Relaxed structures from a DFT study of F on O's site in amorphous In-Ga oxide (In:Ga = 3:1)

They can include metastable forms and reference structures, such as a clean host or a free molecule. Learned potentials proposed many of the starting structures, and made any amorphous part.

A periodic cell (FGa18In54O107, charge +1), relaxed in r2SCAN:
180
Lattice="13.2457 0 0 0 13.2457 0 0 0 13.2457" pbc="T T T"
O 5.642 11.877 0.024
O 10.055 4.981 0.078
In 3.631 8.298 0.074
O 1.916 11.339 0.307
In 13.094 11.346 0.259
O 6.506 1.304 0.41
Ga 7.191 8.477 0.365
O 3.545 0.238 0.503
In 12.091 5.006 0.583
In 12.88 1.721 0.672
O 11.448 10.054 0.733
F 6.514 3.797 0.949
O 3.432 6.208 0.927
O 3.812 3.276 1.103
In 8.214 5.219 1.073
O 11.905 13.133 1.051
In 9.767 0.391 1.171
O 9.051 2.467 1.366
O 1.005 5.116 1.485
In 12.214 8.216 1.701
In 5.302 13.125 1.696
In 9.365 10.136 1.779
O 8.576 12.091 1.806
O 1.246 1.255 1.889
O 1.02 8.516 1.881
Ga 7.311 2.189 1.998
O 12.203 3.333 1.977
In 2.154 12.572 1.975
In 4.725 4.988 2.12
O 3.94 8.809 2.053
O 7.418 9.054 2.08
O 11.812 6.214 2.308
O 6.613 5.918 2.357
O 0.306 11.529 2.521
In 2.024 6.846 2.584
In 2.898 2.324 2.699
O 10.319 8.419 2.773
O 9.374 4.934 2.945
O 5.669 11.517 2.996
O 6.691 0.797 3.081
Ga 0.191 4.355 3.144
Ga 4.466 10.163 3.114
O 3.618 0.454 3.221
O 10.386 0.882 3.219
In 10.403 3.003 3.216
In 11.926 12.647 3.212
Ga 10.317 6.536 3.401
O 10.608 11.05 3.496
O 2.912 11.153 3.538
O 7.149 3.259 3.576
O 4.37 3.474 3.722
O 3.605 5.985 3.661
In 1.109 9.915 3.665
In 7.589 12.151 3.684
O 1.58 3.248 3.982
In 7.022 8.448 3.983
O 0.845 5.832 4.079
O 12.629 8.688 4.075
In 7.52 5.234 4.157
O 8.643 7.12 4.305
Ga 10.992 9.459 4.285
O 12.297 3.526 4.43
O 7.935 10.256 4.57
In 5.673 2.189 4.724
O 5.123 9.297 4.693
O 2.083 8.414 4.805
O 12.511 0.354 4.972
In 3.963 7.464 5.1
In 3.377 12.663 5.092
In 2.976 4.403 5.198
O 11.086 6.282 5.162
O 6.048 6.777 5.152
O 9.824 2.892 5.299
In 0.42 2.112 5.429
O 5.274 0.255 5.5
In 0.042 7.072 5.469
O 0.849 10.911 5.615
O 8.537 12.828 5.573
In 10.435 0.859 5.944
O 10.31 9.195 5.946
O 1.938 0.673 6.085
In 11.463 4.284 6.109
O 8.091 5.297 6.245
O 2.805 6.102 6.335
In 9.484 7.234 6.261
O 4.317 3.173 6.386
In 8.82 10.728 6.372
O 6.804 2.411 6.559
O 3.448 11.195 6.634
In 0.045 12.472 6.641
In 6.873 0.17 6.786
O 1.569 3.399 6.764
In 1.96 9.504 6.751
In 5.21 10.027 6.814
O 12.092 2.136 6.923
Ga 6.725 6.448 6.877
O 11.148 12.288 6.922
O 0.242 8.371 7.037
In 8.641 3.35 7.066
O 12.911 5.545 7.12
O 3.912 8.411 7.096
O 7.658 7.973 7.329
O 6.832 11.189 7.271
In 2.974 1.983 7.619
Ga 5.765 3.615 7.713
O 9.395 1.48 7.772
O 5.465 5.505 7.777
O 10.396 4.277 7.884
Ga 0.933 4.532 8.08
In 3.644 6.532 8.173
O 10.31 7.365 8.188
In 11.943 8.674 8.322
O 9.403 10.348 8.336
O 4.055 0.402 8.437
O 0.936 12.518 8.535
Ga 10.713 11.613 8.6
In 3.07 11.889 8.68
O 6.805 0.216 8.807
In 11.214 2.363 8.837
O 7.45 3.866 8.753
O 4.772 2.796 8.996
In 11.484 5.705 9.043
O 4.742 10.452 9.004
O 12.175 10.564 9.012
O 2.365 5.164 9.086
O 2.119 9.806 9.066
O 12.831 4.045 9.335
In 8.633 8.393 9.262
O 1.935 2.357 9.534
In 6.516 11.448 9.553
O 12.686 7.28 9.7
O 10.266 13.004 9.678
In 8.511 0.967 9.82
Ga 5.168 1.084 9.858
O 4.358 7.534 9.873
Ga 3.71 9.245 10.015
O 9.577 2.733 10.231
Ga 8.379 4.635 10.152
O 7.747 6.561 10.17
In 0.605 10.871 10.246
In 0.967 0.618 10.315
O 12.273 1.415 10.343
In 3.485 3.838 10.332
O 7.503 9.786 10.36
O 10.107 5.312 10.546
O 2.297 12.207 10.692
O 5.124 12.658 10.819
O 10.067 8.555 10.905
O 6.794 1.49 10.991
In 5.9 6.702 11.092
In 0.258 3.445 11.207
O 7.852 12.332 11.206
O 5.115 4.814 11.339
Ga 11.171 13.07 11.3
O 4.31 2.088 11.414
In 0.161 7.477 11.595
Ga 8.649 10.691 11.559
O 12.882 12.363 11.577
O 13.083 9.606 11.745
O 10.434 11.183 11.658
O 3.589 9.752 11.759
O 7.933 4.103 11.949
O 2.242 4.013 12.03
In 9.817 6.762 11.996
In 6.096 3.086 12.147
Ga 11.199 9.504 12.101
O 0.073 5.431 12.175
Ga 6.476 13.16 12.184
O 1.009 1.628 12.258
In 9.85 3.046 12.298
O 2.07 7.244 12.306
In 3.661 11.803 12.306
O 10.04 0.862 12.399
O 11.947 3.116 12.619
O 5.663 7.971 12.727
In 2.915 2.067 12.924
O 11.627 7.609 12.898
Ga 1.981 5.513 13.091
O 8.512 9.719 13.101
O 8.163 6.951 13.219

A periodic cell (FGa18In54O107, charge +1), relaxed in HSE06:
180
Lattice="13.2457 0 0 0 13.2457 0 0 0 13.2457" pbc="T T T"
O 5.601 11.888 0.018
O 10.061 4.954 0.063
In 3.654 8.29 0.074
O 1.886 11.372 0.309
In 13.075 11.373 0.269
O 6.494 1.293 0.399
Ga 7.208 8.45 0.365
O 3.531 0.248 0.505
In 12.085 4.992 0.604
In 12.889 1.726 0.669
O 11.466 10.052 0.717
F 6.528 3.781 0.915
O 3.433 6.213 0.946
O 3.774 3.289 1.13
In 8.226 5.198 1.07
O 11.926 13.147 1.063
In 9.783 0.393 1.176
O 9.044 2.45 1.381
O 1.01 5.117 1.511
In 12.206 8.221 1.691
In 5.287 13.128 1.686
In 9.362 10.137 1.769
O 8.601 12.094 1.816
O 1.253 1.27 1.876
O 0.996 8.504 1.922
Ga 7.303 2.18 1.99
O 12.209 3.334 1.985
O 3.941 8.848 2.025
In 2.142 12.582 1.98
In 4.71 4.987 2.135
O 7.432 9.025 2.08
O 6.612 5.869 2.345
O 11.788 6.233 2.286
O 0.31 11.541 2.546
In 2.005 6.838 2.599
In 2.89 2.323 2.717
O 10.325 8.431 2.764
O 9.381 4.928 2.938
O 5.66 11.526 2.98
O 6.676 0.793 3.067
Ga 4.455 10.175 3.116
O 3.595 0.453 3.22
O 10.415 0.889 3.198
In 10.411 2.994 3.221
Ga 0.203 4.347 3.162
In 11.932 12.655 3.225
Ga 10.312 6.542 3.4
O 10.627 11.055 3.467
O 2.904 11.164 3.549
O 7.135 3.255 3.57
O 4.363 3.469 3.739
O 3.593 5.99 3.663
In 1.101 9.918 3.68
In 7.577 12.157 3.668
O 1.587 3.251 4.005
In 7.03 8.457 3.987
In 7.532 5.229 4.139
O 0.817 5.845 4.087
O 12.621 8.7 4.108
O 8.647 7.116 4.303
Ga 10.985 9.473 4.272
O 12.303 3.521 4.437
O 7.907 10.272 4.553
In 5.683 2.199 4.733
O 5.118 9.301 4.687
O 2.095 8.429 4.807
O 12.517 0.36 4.986
O 6.059 6.802 5.144
In 3.966 7.47 5.095
In 3.374 12.677 5.091
In 2.994 4.393 5.213
O 11.082 6.279 5.164
O 9.839 2.87 5.301
In 0.422 2.115 5.449
O 5.264 0.275 5.501
In 0.005 7.075 5.468
O 0.832 10.896 5.638
O 8.521 12.818 5.577
O 10.255 9.213 5.902
In 10.449 0.863 5.976
O 1.941 0.678 6.086
In 11.47 4.275 6.112
O 8.083 5.266 6.21
O 2.858 6.093 6.326
In 9.505 7.255 6.257
O 4.324 3.168 6.399
In 8.771 10.719 6.36
O 6.809 2.405 6.567
O 3.426 11.212 6.636
In 0.054 12.469 6.645
In 1.954 9.497 6.746
In 6.858 0.158 6.778
O 1.578 3.394 6.776
In 5.167 10.044 6.807
O 12.098 2.158 6.933
Ga 6.746 6.43 6.853
O 11.179 12.321 6.946
O 0.26 8.34 7.048
In 8.648 3.345 7.059
O 12.91 5.524 7.131
O 3.899 8.421 7.094
O 7.706 7.925 7.336
O 6.795 11.174 7.255
In 2.982 1.984 7.621
Ga 5.775 3.614 7.72
O 9.41 1.491 7.775
O 5.481 5.507 7.764
O 10.401 4.274 7.875
Ga 0.935 4.519 8.095
In 3.663 6.527 8.163
O 10.358 7.383 8.176
O 9.385 10.354 8.3
O 4.042 0.405 8.446
In 12.014 8.639 8.383
O 0.934 12.524 8.538
Ga 10.702 11.596 8.585
O 7.469 3.884 8.74
In 3.055 11.899 8.685
O 6.818 0.191 8.793
In 11.219 2.365 8.841
O 4.784 2.795 9.003
In 11.479 5.69 9.035
O 4.725 10.468 9.008
O 12.166 10.548 9.011
O 2.388 5.155 9.069
O 2.107 9.826 9.072
In 8.658 8.398 9.257
O 12.838 4.039 9.364
O 1.947 2.355 9.529
In 6.504 11.445 9.557
O 12.706 7.224 9.729
O 10.222 12.96 9.685
In 8.508 0.961 9.804
Ga 5.163 1.08 9.858
O 4.34 7.547 9.861
Ga 3.693 9.26 10.016
Ga 8.355 4.679 10.146
O 9.599 2.699 10.228
O 7.722 6.577 10.165
In 0.59 10.895 10.245
In 0.966 0.635 10.313
O 12.259 1.361 10.315
In 3.488 3.834 10.331
O 7.527 9.802 10.334
O 10.087 5.332 10.525
O 2.283 12.219 10.694
O 5.113 12.663 10.816
O 10.072 8.532 10.904
O 6.788 1.484 10.967
In 5.876 6.708 11.065
In 0.277 3.48 11.236
O 7.826 12.328 11.223
O 5.129 4.813 11.306
Ga 11.169 13.078 11.278
O 4.315 2.105 11.425
In 0.17 7.473 11.618
Ga 8.639 10.699 11.565
O 12.868 12.354 11.585
O 13.077 9.588 11.699
O 10.424 11.17 11.661
O 3.598 9.751 11.767
O 7.946 4.088 11.921
O 2.255 4.035 12.03
In 9.84 6.754 12.006
In 6.114 3.089 12.11
Ga 11.207 9.507 12.082
O 1.017 1.66 12.248
O 0.078 5.435 12.222
Ga 6.454 13.16 12.183
In 9.865 3.037 12.271
O 2.067 7.25 12.341
In 3.638 11.804 12.31
O 10.066 0.864 12.415
O 11.96 3.111 12.617
O 5.681 7.944 12.72
In 2.924 2.078 12.931
O 11.632 7.615 12.893
Ga 1.987 5.516 13.117
O 8.5 9.719 13.103
O 8.206 6.939 13.243

A periodic cell (FGa18In54O107, charge -1), relaxed in r2SCAN:
180
Lattice="13.2457 0 0 0 13.2457 0 0 0 13.2457" pbc="T T T"
O 5.633 11.99 0.048
O 9.985 4.919 0.116
In 3.604 8.294 0.057
F 5.827 4.828 0.191
O 8.156 6.863 0.169
O 6.462 1.446 0.274
In 13.075 11.328 0.267
O 1.894 11.383 0.287
Ga 7.153 8.371 0.444
O 3.522 0.289 0.519
In 12.015 4.995 0.603
In 12.88 1.715 0.704
O 11.426 10.059 0.756
O 3.341 6.256 0.927
O 3.685 3.317 1.109
In 7.999 5.005 1.115
O 11.915 13.116 1.095
In 9.797 0.306 1.252
O 9.25 2.325 1.353
O 0.956 5.127 1.477
In 5.325 0.038 1.694
Ga 7.338 2.42 1.733
In 12.185 8.227 1.721
O 1.004 8.526 1.874
In 9.249 10.119 1.896
O 8.521 12.087 1.87
O 1.203 1.241 1.977
O 12.209 3.33 2.01
O 3.958 8.901 1.999
In 2.154 12.587 1.977
In 4.695 5.001 2.059
O 7.289 9.066 2.122
O 11.772 6.233 2.311
O 6.538 5.899 2.506
O 0.322 11.504 2.513
In 1.992 6.841 2.578
In 2.91 2.322 2.719
O 10.289 8.437 2.8
O 6.757 1.08 2.982
O 9.356 4.909 3.027
O 5.671 11.639 2.979
Ga 0.206 4.361 3.146
Ga 4.513 10.233 3.067
O 3.625 0.459 3.212
In 10.408 2.989 3.219
In 11.977 12.633 3.254
O 10.413 0.835 3.371
Ga 10.269 6.52 3.399
O 10.629 11.06 3.513
O 2.926 11.169 3.53
O 3.601 5.997 3.648
O 4.457 3.459 3.68
In 1.131 9.914 3.656
In 7.531 12.307 3.741
O 1.629 3.293 3.987
In 6.996 8.492 4.048
O 0.825 5.864 4.063
O 12.625 8.709 4.066
In 7.49 5.345 4.261
O 8.632 7.183 4.33
Ga 10.988 9.469 4.301
O 12.357 3.551 4.456
O 7.951 10.317 4.515
O 7.384 3.417 4.732
O 5.09 9.354 4.676
In 5.724 2.239 4.835
O 2.076 8.419 4.805
O 12.621 0.356 4.968
In 3.958 7.481 5.092
In 3.416 12.661 5.079
In 3.051 4.412 5.181
O 11.082 6.321 5.161
O 9.963 2.878 5.309
O 6.046 6.887 5.281
O 5.372 0.18 5.356
In 0.46 2.145 5.437
In 0 7.088 5.45
O 0.845 10.921 5.607
O 8.508 12.84 5.612
In 10.468 0.858 5.908
O 10.309 9.223 5.97
O 2.006 0.693 6.075
In 11.458 4.307 6.105
O 2.853 6.099 6.33
In 9.488 7.261 6.294
O 4.349 3.188 6.373
O 8.209 5.497 6.422
In 8.782 10.722 6.368
O 3.437 11.204 6.642
In 0.075 12.502 6.642
In 1.946 9.518 6.747
In 6.792 0.074 6.835
In 8.52 3.339 6.819
O 1.607 3.426 6.759
In 5.179 10.002 6.834
O 12.155 2.101 6.928
O 6.697 2.188 6.884
O 11.173 12.305 6.904
Ga 6.754 6.515 6.995
O 0.224 8.398 7.017
O 12.913 5.586 7.078
O 3.867 8.422 7.105
O 6.804 11.133 7.255
O 7.623 8.092 7.413
In 3.008 1.978 7.597
O 9.422 1.538 7.73
Ga 5.8 3.608 7.817
O 5.489 5.504 7.81
O 10.377 4.277 7.864
Ga 0.93 4.581 8.036
In 3.67 6.528 8.183
O 10.311 7.417 8.216
In 11.948 8.706 8.321
O 4.135 0.353 8.354
O 9.364 10.411 8.354
O 0.937 12.522 8.536
Ga 10.697 11.655 8.575
O 7.517 3.86 8.708
In 3.06 11.904 8.697
O 6.87 0.074 8.848
In 11.199 2.414 8.787
O 4.701 2.756 8.97
In 11.461 5.728 9.026
O 4.722 10.461 9.023
O 12.148 10.593 9.025
O 2.336 5.209 9.061
O 2.094 9.825 9.086
O 12.859 4.138 9.309
In 8.633 8.395 9.321
O 1.961 2.303 9.485
In 6.513 11.403 9.607
In 8.512 1.044 9.706
O 12.687 7.305 9.681
O 10.293 13.044 9.685
Ga 5.152 1.076 9.835
O 4.359 7.569 9.87
Ga 3.685 9.258 10.033
Ga 8.456 4.565 10.124
O 7.781 6.559 10.248
In 0.92 0.631 10.313
O 12.35 1.609 10.296
O 9.607 2.737 10.263
In 3.383 3.814 10.272
In 0.576 10.879 10.268
O 7.465 9.75 10.429
O 10.135 5.32 10.555
O 2.266 12.226 10.705
O 5.091 12.673 10.822
O 6.766 1.53 10.885
O 5.123 4.791 10.911
O 10.018 8.489 10.978
In 5.884 6.668 11.088
In 0.153 3.428 11.194
O 7.82 12.307 11.277
O 4.279 2.103 11.399
Ga 11.018 12.892 11.378
In 0.096 7.467 11.598
O 12.801 12.376 11.565
Ga 8.545 10.657 11.674
O 10.348 11.107 11.689
O 13.031 9.61 11.76
O 3.587 9.784 11.775
O 7.944 4.045 11.902
In 6.044 3.188 12.023
O 2.182 4.028 11.995
In 9.709 6.683 12.068
O 0.009 5.426 12.19
Ga 11.142 9.44 12.163
Ga 6.46 13.236 12.15
O 0.99 1.611 12.281
O 2.026 7.254 12.262
In 3.657 11.845 12.326
O 10.011 0.767 12.438
In 9.822 2.962 12.371
O 11.918 3.088 12.67
O 5.647 7.941 12.721
In 2.888 2.101 12.903
O 11.585 7.594 12.929
Ga 1.907 5.523 13.072
O 8.481 9.642 13.185

A periodic cell (FGa18In54O107, charge -1), relaxed in HSE06:
180
Lattice="13.2457 0 0 0 13.2457 0 0 0 13.2457" pbc="T T T"
In 3.613 8.282 0.037
O 9.99 4.889 0.102
O 8.441 9.614 0.07
O 5.559 12.005 0.078
O 6.48 1.449 0.209
F 5.784 4.702 0.205
O 8.142 6.801 0.157
O 1.887 11.428 0.292
In 13.091 11.384 0.271
O 3.503 0.33 0.532
Ga 7.13 8.293 0.457
In 12.008 4.997 0.616
In 12.886 1.729 0.715
O 11.581 10.048 0.691
O 3.333 6.259 0.94
In 7.998 4.957 1.123
O 11.939 13.138 1.132
O 3.573 3.353 1.158
In 9.833 0.265 1.282
O 9.289 2.268 1.378
O 0.941 5.138 1.489
In 5.29 0.053 1.703
Ga 7.368 2.402 1.674
In 12.172 8.258 1.702
O 0.99 8.512 1.907
O 3.915 8.965 1.941
O 8.497 12.124 1.918
O 1.191 1.248 1.995
O 12.217 3.349 2.018
In 2.151 12.602 1.996
In 4.667 4.985 2.067
O 7.118 8.958 2.146
In 8.994 10.106 2.111
O 11.722 6.282 2.271
O 6.525 5.813 2.514
O 0.353 11.525 2.536
In 1.972 6.832 2.575
In 2.887 2.314 2.756
O 10.263 8.481 2.778
O 6.718 1.119 2.944
O 9.358 4.907 3.035
Ga 4.516 10.235 3.048
O 5.661 11.659 2.986
O 3.61 0.459 3.217
In 10.432 2.989 3.216
Ga 0.218 4.357 3.167
In 12.021 12.646 3.288
O 10.468 0.847 3.432
Ga 10.251 6.543 3.39
O 10.67 11.096 3.501
O 2.935 11.177 3.543
O 3.583 5.996 3.646
In 1.138 9.911 3.65
O 4.45 3.437 3.7
In 7.475 12.385 3.761
O 1.637 3.309 4.023
O 0.786 5.891 4.052
In 6.966 8.479 4.104
O 12.618 8.726 4.069
In 7.509 5.339 4.26
O 8.617 7.186 4.319
Ga 10.99 9.498 4.267
O 8.045 10.308 4.311
O 12.368 3.543 4.463
O 5.067 9.334 4.65
O 2.08 8.434 4.813
In 5.71 2.242 4.88
O 7.316 3.465 4.887
O 12.693 0.358 4.993
O 11.07 6.337 5.149
In 3.946 7.477 5.083
In 3.418 12.665 5.08
In 3.086 4.396 5.196
O 5.369 0.2 5.349
O 9.95 2.908 5.289
O 6.041 6.887 5.302
In 13.204 7.107 5.435
In 0.484 2.155 5.475
O 0.837 10.918 5.618
O 8.483 12.845 5.582
In 10.479 0.89 5.878
O 10.254 9.239 5.903
O 2.071 0.729 6.089
In 11.454 4.315 6.089
O 2.908 6.08 6.324
In 9.495 7.283 6.291
In 8.762 10.731 6.277
O 4.379 3.18 6.395
O 8.25 5.513 6.416
In 1.932 9.52 6.737
O 3.419 11.225 6.657
In 0.046 12.469 6.66
In 8.512 3.34 6.813
O 1.635 3.434 6.785
In 5.125 9.992 6.836
In 6.748 0.011 6.859
O 12.153 2.145 6.905
O 6.77 11.072 6.937
O 11.16 12.354 6.896
O 6.706 2.115 6.982
O 12.918 5.589 7.044
Ga 6.783 6.492 6.999
O 0.221 8.396 7.011
O 3.835 8.426 7.102
O 7.654 8.06 7.421
In 3.035 1.981 7.609
O 9.477 1.59 7.7
Ga 5.817 3.586 7.846
O 5.514 5.493 7.819
O 10.402 4.296 7.857
Ga 0.938 4.619 8.02
In 3.704 6.524 8.168
O 10.347 7.451 8.203
O 9.34 10.401 8.279
O 4.219 0.352 8.384
In 11.994 8.705 8.359
Ga 10.64 11.659 8.542
O 0.951 12.543 8.527
O 7.542 3.868 8.7
In 3.07 11.93 8.692
In 11.226 2.445 8.768
O 7.257 12.982 8.77
O 4.668 2.795 8.994
O 2.35 5.239 9.044
In 11.459 5.734 9.012
O 4.762 10.489 9.025
O 12.136 10.623 8.962
O 2.116 9.871 9.07
O 12.893 4.186 9.313
In 8.658 8.41 9.31
O 2.032 2.261 9.499
In 8.531 1.091 9.608
O 12.7 7.275 9.674
O 10.293 13.03 9.695
O 4.363 7.595 9.84
In 6.51 11.388 9.767
Ga 5.009 1.129 9.936
Ga 3.691 9.285 10.018
Ga 8.462 4.608 10.111
O 7.765 6.555 10.205
In 0.559 10.914 10.222
In 0.922 0.65 10.324
O 12.408 1.681 10.253
O 9.644 2.719 10.257
In 3.365 3.862 10.278
O 10.131 5.354 10.541
O 7.484 9.709 10.47
O 6.727 1.486 10.746
O 2.263 12.245 10.696
O 5.127 4.802 10.905
O 5.076 12.69 10.852
In 5.884 6.681 11.034
O 9.979 8.491 11.022
In 0.135 3.446 11.201
O 4.273 2.14 11.438
O 7.774 12.214 11.428
Ga 10.959 12.821 11.393
In 0.114 7.445 11.581
O 13.041 9.564 11.614
O 12.772 12.371 11.553
O 10.323 11.062 11.72
O 3.605 9.79 11.765
Ga 8.535 10.572 11.775
In 6.085 3.18 11.948
O 7.967 4.006 11.855
O 2.172 4.041 11.988
In 9.735 6.676 12.095
Ga 11.198 9.428 12.147
O 0.005 5.419 12.213
Ga 6.445 13.224 12.183
O 0.99 1.626 12.292
O 2.027 7.242 12.272
In 3.625 11.848 12.345
In 9.841 2.929 12.358
O 10.034 0.739 12.473
O 11.921 3.079 12.682
O 5.64 7.894 12.697
In 2.871 2.134 12.927
O 11.604 7.584 12.902
Ga 1.902 5.52 13.092
